Relaxed structures: R-3m Bi4Se3(0001) on Fm-3m Cu(111)

7 cells of Bi4Se3(0001) on 19 of Cu(111), with [5-4-10] along [2-53]; the film is strained by −2.7% and −2.7% in the plane and +4.8% along its normal. The learned potential PET-MAD placed the film on the substrate, for up to three pairs of terminations. DFT then relaxed up to 6 Å on each side of the interface, with the rest of the substrate held and the rest of the film rigid, and the same atoms of each slab alone.

The interface (28 Bi, 114 Cu and 21 Se atoms), relaxed in r2SCAN+rVV10:
163
Lattice="-1.262 -10.929 0 8.8338 -6.5574 0 0 0 38.4" pbc="T T F"
Cu 5.048 -14.577 7.149
Cu 7.572 -14.577 7.149
Cu 1.262 -12.391 7.149
Cu 3.787 -12.391 7.149
Cu 6.31 -12.391 7.149
Cu 0.001 -10.205 7.149
Cu 2.525 -10.205 7.149
Cu 5.048 -10.205 7.149
Cu 7.572 -10.205 7.149
Cu 1.263 -8.019 7.149
Cu 3.787 -8.019 7.149
Cu 6.31 -8.019 7.149
Cu 0.001 -5.834 7.149
Cu 2.525 -5.834 7.149
Cu 5.048 -5.834 7.149
Cu 7.572 -5.834 7.149
Cu 1.263 -3.648 7.149
Cu 3.787 -3.648 7.149
Cu 0.001 -1.462 7.149
Cu 7.572 -16.034 9.177
Cu 3.786 -13.849 9.177
Cu 6.31 -13.849 9.177
Cu 0 -11.663 9.177
Cu 2.524 -11.663 9.177
Cu 5.048 -11.663 9.177
Cu 7.572 -11.663 9.177
Cu 1.262 -9.477 9.177
Cu 3.786 -9.477 9.177
Cu 6.31 -9.477 9.177
Cu 0 -7.291 9.177
Cu 2.524 -7.291 9.177
Cu 5.048 -7.291 9.177
Cu 7.572 -7.291 9.177
Cu 1.262 -5.106 9.177
Cu 3.786 -5.106 9.177
Cu 6.31 -5.106 9.177
Cu 0 -2.92 9.177
Cu 2.524 -2.92 9.177
Cu 6.315 -15.298 11.209
Cu 2.529 -13.113 11.209
Cu 5.053 -13.113 11.209
Cu 7.577 -13.113 11.209
Cu -1.257 -10.927 11.209
Cu 1.267 -10.927 11.209
Cu 3.791 -10.927 11.209
Cu 6.315 -10.927 11.209
Cu 0.005 -8.741 11.209
Cu 2.529 -8.741 11.209
Cu 5.053 -8.741 11.209
Cu 7.577 -8.741 11.209
Cu 1.267 -6.555 11.209
Cu 3.791 -6.555 11.209
Cu 6.315 -6.555 11.209
Cu 0.005 -4.369 11.209
Cu 2.529 -4.369 11.209
Cu 5.053 -4.369 11.209
Cu 1.267 -2.184 11.209
Cu 5.061 -10.203 13.249
Cu 0.014 -5.828 13.25
Cu 5.062 -14.573 13.251
Cu 7.582 -14.573 13.261
Cu 1.277 -12.389 13.254
Cu 3.799 -12.386 13.261
Cu 6.324 -12.385 13.258
Cu 0.014 -10.197 13.253
Cu 2.535 -10.2 13.257
Cu 7.585 -10.201 13.263
Cu 1.277 -8.015 13.254
Cu 3.8 -8.013 13.259
Cu 6.322 -8.012 13.257
Cu 2.535 -5.828 13.258
Cu 5.06 -5.83 13.257
Cu 7.587 -5.83 13.26
Cu 1.276 -3.64 13.258
Cu 3.798 -3.643 13.255
Cu 0.009 -1.458 13.253
Cu 7.579 -16.033 15.303
Cu 3.792 -13.852 15.29
Cu 6.315 -13.848 15.301
Cu 0.005 -11.661 15.279
Cu 2.53 -11.657 15.303
Cu 5.053 -11.655 15.3
Cu 7.583 -11.66 15.3
Cu 1.264 -9.473 15.303
Cu 3.796 -9.48 15.291
Cu 6.31 -9.469 15.293
Cu 0.011 -7.285 15.29
Cu 2.529 -7.28 15.299
Cu 5.049 -7.29 15.303
Cu 7.581 -7.29 15.307
Cu 1.261 -5.101 15.296
Cu 3.797 -5.103 15.3
Cu 6.319 -5.096 15.295
Cu 0.007 -2.914 15.303
Cu 2.534 -2.909 15.305
Cu 7.57 -17.476 17.34
Cu 2.528 -13.107 17.342
Cu 5.059 -13.114 17.312
Cu 7.567 -13.096 17.326
Cu 1.266 -10.924 17.332
Cu 6.3 -10.933 17.32
Cu -0.002 -8.739 17.332
Cu 2.514 -8.73 17.301
Cu 7.563 -8.736 17.341
Cu 6.305 -6.56 17.306
Cu 3.78 -6.548 17.348
Cu 2.527 -4.359 17.305
Cu 5.049 -4.366 17.348
Cu 1.258 -2.187 17.332
Cu 6.315 -15.303 17.355
Cu 3.775 -10.922 17.354
Cu 5.042 -8.737 17.351
Cu 1.261 -6.55 17.351
Cu 0.001 -4.356 17.351
Bi 4.045 -12.943 19.817
Bi 0.105 -11.704 19.789
Bi 7.168 -10.141 19.804
Bi -0.798 -7.658 19.807
Bi 3.228 -8.888 19.857
Bi 6.218 -6.052 19.895
Bi 2.268 -4.888 19.884
Bi 0.849 -9.419 21.628
Bi 7.885 -7.85 21.647
Bi 2.98 -2.538 21.645
Bi 5.709 -14.675 21.663
Bi 4.842 -10.674 21.653
Bi 3.905 -6.616 21.723
Bi -0.089 -5.369 21.663
Se 7.326 -16.495 24.328
Se 6.426 -12.433 24.339
Se 2.463 -11.182 24.327
Se 5.529 -8.377 24.328
Se 1.556 -7.127 24.328
Se 4.624 -4.314 24.325
Se 0.661 -3.072 24.33
Bi 4.078 -12.954 25.918
Bi 0.112 -11.705 25.918
Bi 7.143 -10.144 25.918
Bi 3.176 -8.895 25.918
Bi -0.79 -7.646 25.918
Bi 6.241 -6.085 25.918
Bi 2.275 -4.836 25.918
Se 5.705 -14.723 27.792
Se 4.804 -10.664 27.792
Se 0.838 -9.415 27.792
Se 7.869 -7.854 27.792
Se 3.902 -6.605 27.792
Se -0.064 -5.356 27.792
Se 3.001 -2.546 27.792
Bi 7.33 -16.493 29.744
Bi 6.428 -12.433 29.744
Bi 2.462 -11.184 29.744
Bi 5.527 -8.374 29.744
Bi 1.561 -7.125 29.744
Bi 4.625 -4.315 29.744
Bi 0.659 -3.066 29.744
Se 4.085 -12.955 31.274
Se 0.118 -11.706 31.274
Se 7.149 -10.145 31.274
Se 3.183 -8.896 31.274
Se -0.783 -7.647 31.274
Se 6.248 -6.085 31.274
Se 2.282 -4.837 31.274

The strained slab of R-3m Bi4Se3(0001) alone (28 Bi and 21 Se atoms), relaxed in r2SCAN+rVV10:
49
Lattice="-1.262 -10.929 0 8.8338 -6.5574 0 0 0 25.6" pbc="T T F"
Bi 4.079 -12.948 7.074
Bi 0.113 -11.7 7.073
Bi 7.144 -10.138 7.073
Bi 3.178 -8.889 7.073
Bi -0.788 -7.64 7.073
Bi 6.243 -6.079 7.073
Bi 2.277 -4.83 7.073
Bi 5.692 -14.716 8.854
Bi 4.79 -10.656 8.854
Bi 0.825 -9.408 8.854
Bi 7.855 -7.846 8.854
Bi 3.889 -6.597 8.854
Bi -0.077 -5.348 8.854
Bi 2.988 -2.538 8.854
Se 7.328 -16.486 11.619
Se 6.427 -12.427 11.619
Se 2.461 -11.178 11.619
Se 5.526 -8.368 11.619
Se 1.56 -7.119 11.619
Se 4.624 -4.308 11.619
Se 0.658 -3.059 11.619
Bi 4.078 -12.948 13.192
Bi 0.112 -11.699 13.192
Bi 7.143 -10.137 13.192
Bi 3.177 -8.888 13.192
Bi -0.789 -7.639 13.192
Bi 6.241 -6.078 13.192
Bi 2.275 -4.829 13.192
Se 5.705 -14.717 15.066
Se 4.804 -10.657 15.066
Se 0.838 -9.408 15.066
Se 7.869 -7.847 15.066
Se 3.903 -6.598 15.066
Se -0.063 -5.349 15.066
Se 3.001 -2.539 15.066
Bi 7.33 -16.486 17.018
Bi 6.428 -12.427 17.018
Bi 2.462 -11.178 17.018
Bi 5.527 -8.367 17.018
Bi 1.561 -7.118 17.018
Bi 4.626 -4.308 17.018
Bi 0.659 -3.059 17.018
Se 4.085 -12.948 18.548
Se 0.119 -11.699 18.548
Se 7.15 -10.138 18.548
Se 3.183 -8.889 18.548
Se -0.783 -7.64 18.548
Se 6.248 -6.079 18.548
Se 2.282 -4.83 18.548

The interface (28 Bi, 114 Cu and 21 Se atoms), relaxed in r2SCAN+rVV10:
163
Lattice="-1.262 -10.929 0 8.8338 -6.5574 0 0 0 38.4" pbc="T T F"
Cu 5.048 -14.577 7.232
Cu 7.572 -14.577 7.232
Cu 1.262 -12.391 7.232
Cu 3.787 -12.391 7.232
Cu 6.31 -12.391 7.232
Cu 0.001 -10.205 7.232
Cu 2.525 -10.205 7.232
Cu 5.048 -10.205 7.232
Cu 7.572 -10.205 7.232
Cu 1.263 -8.019 7.232
Cu 3.787 -8.019 7.232
Cu 6.31 -8.019 7.232
Cu 0.001 -5.834 7.232
Cu 2.525 -5.834 7.232
Cu 5.048 -5.834 7.232
Cu 7.572 -5.834 7.232
Cu 1.263 -3.648 7.232
Cu 3.787 -3.648 7.232
Cu 0.001 -1.462 7.232
Cu 7.572 -16.034 9.259
Cu 3.786 -13.849 9.259
Cu 6.31 -13.849 9.259
Cu 0 -11.663 9.259
Cu 2.524 -11.663 9.259
Cu 5.048 -11.663 9.259
Cu 7.572 -11.663 9.259
Cu 1.262 -9.477 9.259
Cu 3.786 -9.477 9.259
Cu 6.31 -9.477 9.259
Cu 0 -7.291 9.259
Cu 2.524 -7.291 9.259
Cu 5.048 -7.291 9.259
Cu 7.572 -7.291 9.259
Cu 1.262 -5.106 9.259
Cu 3.786 -5.106 9.259
Cu 6.31 -5.106 9.259
Cu 0 -2.92 9.259
Cu 2.524 -2.92 9.259
Cu 6.315 -15.298 11.292
Cu 2.529 -13.113 11.292
Cu 5.053 -13.113 11.292
Cu 7.577 -13.113 11.292
Cu -1.257 -10.927 11.292
Cu 1.267 -10.927 11.292
Cu 3.791 -10.927 11.292
Cu 6.315 -10.927 11.292
Cu 0.005 -8.741 11.292
Cu 2.529 -8.741 11.292
Cu 5.053 -8.741 11.292
Cu 7.577 -8.741 11.292
Cu 1.267 -6.555 11.292
Cu 3.791 -6.555 11.292
Cu 6.315 -6.555 11.292
Cu 0.005 -4.369 11.292
Cu 2.529 -4.369 11.292
Cu 5.053 -4.369 11.292
Cu 1.267 -2.184 11.292
Cu 5.068 -14.577 13.341
Cu 7.591 -14.574 13.341
Cu 1.278 -12.39 13.342
Cu 3.804 -12.388 13.333
Cu 6.323 -12.39 13.34
Cu 0.019 -10.206 13.339
Cu 2.544 -10.201 13.345
Cu 5.067 -10.204 13.341
Cu 7.59 -10.201 13.339
Cu 1.278 -8.016 13.34
Cu 3.804 -8.018 13.336
Cu 0.018 -5.834 13.333
Cu 2.54 -5.834 13.347
Cu 5.067 -5.83 13.34
Cu 7.588 -5.833 13.335
Cu 1.274 -3.644 13.342
Cu 3.801 -3.648 13.335
Cu 0.021 -1.46 13.344
Cu 6.324 -8.016 13.35
Cu 7.582 -16.038 15.365
Cu 3.796 -13.852 15.361
Cu 6.322 -13.851 15.392
Cu 0.015 -11.663 15.395
Cu 2.539 -11.668 15.372
Cu 5.056 -11.67 15.39
Cu 7.58 -11.666 15.362
Cu 1.273 -9.477 15.382
Cu 3.806 -9.473 15.388
Cu 6.323 -9.478 15.386
Cu 0.006 -7.287 15.393
Cu 2.536 -7.303 15.386
Cu 5.049 -7.288 15.389
Cu 7.586 -7.285 15.384
Cu 1.262 -5.109 15.378
Cu 3.795 -5.108 15.383
Cu 6.326 -5.106 15.389
Cu 0.003 -2.916 15.396
Cu 2.529 -2.926 15.381
Cu 6.33 -15.297 17.422
Cu 2.528 -13.127 17.387
Cu 5.047 -13.138 17.424
Cu 7.567 -13.114 17.425
Cu 3.808 -10.952 17.402
Cu -1.243 -10.922 17.417
Cu 1.288 -10.939 17.407
Cu 6.304 -10.919 17.399
Cu 2.533 -8.755 17.425
Cu 0.026 -8.742 17.398
Cu 5.057 -8.746 17.427
Cu 7.58 -8.725 17.422
Cu 1.248 -6.564 17.409
Cu 3.783 -6.559 17.431
Cu 6.316 -6.534 17.408
Cu -0.009 -4.375 17.406
Cu 2.51 -4.38 17.399
Cu 5.041 -4.391 17.395
Cu 1.268 -2.19 17.425
Se 4.061 -14.421 19.633
Se 7.165 -11.71 19.58
Se 3.024 -10.367 19.62
Se -0.896 -9.259 19.603
Se 6.215 -7.747 19.553
Se 2.341 -6.311 19.596
Se 1.35 -2.327 19.794
Bi 4.772 -12.133 21.282
Bi 7.821 -9.439 21.333
Bi 3.873 -8.134 21.28
Bi -0.076 -6.939 21.276
Bi 6.87 -5.362 21.282
Bi 3.007 -4.081 21.346
Bi 0.755 -10.938 21.352
Se 6.38 -13.979 23.101
Se 2.432 -12.708 23.204
Se 5.461 -9.916 23.223
Se 1.524 -8.636 23.204
Se 8.524 -7.114 23.206
Se 4.595 -5.869 23.232
Se 0.612 -4.637 23.187
Bi 4.037 -14.499 25.134
Bi 7.102 -11.689 25.134
Bi 3.136 -10.44 25.134
Bi -0.83 -9.191 25.134
Bi 6.201 -7.63 25.134
Bi 2.235 -6.381 25.134
Bi 1.333 -2.321 25.134
Se 4.76 -12.209 26.694
Se 0.793 -10.96 26.694
Se 7.824 -9.398 26.694
Se 3.858 -8.149 26.694
Se -0.108 -6.9 26.694
Se 6.923 -5.339 26.694
Se 2.957 -4.09 26.694
Bi 6.364 -13.972 29.462
Bi 2.398 -12.723 29.462
Bi 5.462 -9.912 29.462
Bi 1.496 -8.663 29.462
Bi 8.527 -7.102 29.462
Bi 4.561 -5.853 29.462
Bi 0.595 -4.604 29.462
Bi 4.022 -14.491 31.271
Bi 7.086 -11.681 31.271
Bi 3.12 -10.432 31.271
Bi -0.846 -9.183 31.271
Bi 6.185 -7.622 31.271
Bi 2.219 -6.373 31.271
Bi 1.317 -2.313 31.271

The strained slab of R-3m Bi4Se3(0001) alone (28 Bi and 21 Se atoms), relaxed in r2SCAN+rVV10:
49
Lattice="-1.262 -10.929 0 8.8338 -6.5574 0 0 0 25.6" pbc="T T F"
Se 4.051 -14.508 7.052
Se 7.116 -11.7 7.051
Se 3.152 -10.45 7.053
Se -0.817 -9.201 7.053
Se 6.215 -7.639 7.054
Se 2.248 -6.391 7.053
Se 1.347 -2.332 7.053
Bi 4.768 -12.22 8.585
Bi 0.801 -10.971 8.583
Bi 7.831 -9.412 8.584
Bi 3.866 -8.161 8.585
Bi -0.102 -6.912 8.584
Bi 6.929 -5.349 8.584
Bi 2.964 -4.102 8.585
Se 6.392 -13.991 10.521
Se 2.426 -12.743 10.521
Se 5.491 -9.932 10.521
Se 1.524 -8.683 10.521
Se 8.555 -7.122 10.52
Se 4.589 -5.873 10.521
Se 0.623 -4.624 10.521
Bi 4.05 -14.516 12.413
Bi 7.114 -11.705 12.413
Bi 3.148 -10.456 12.413
Bi -0.818 -9.207 12.413
Bi 6.213 -7.646 12.413
Bi 2.247 -6.397 12.413
Bi 1.345 -2.338 12.413
Se 4.772 -12.225 13.972
Se 0.806 -10.976 13.972
Se 7.837 -9.415 13.972
Se 3.87 -8.166 13.972
Se -0.096 -6.917 13.972
Se 6.935 -5.355 13.972
Se 2.969 -4.106 13.972
Bi 6.376 -13.988 16.741
Bi 2.41 -12.739 16.741
Bi 5.475 -9.929 16.741
Bi 1.508 -8.68 16.741
Bi 8.539 -7.119 16.741
Bi 4.573 -5.869 16.741
Bi 0.607 -4.62 16.741
Bi 4.034 -14.508 18.55
Bi 7.099 -11.697 18.55
Bi 3.132 -10.448 18.55
Bi -0.834 -9.199 18.55
Bi 6.197 -7.638 18.55
Bi 2.231 -6.389 18.55
Bi 1.33 -2.33 18.55
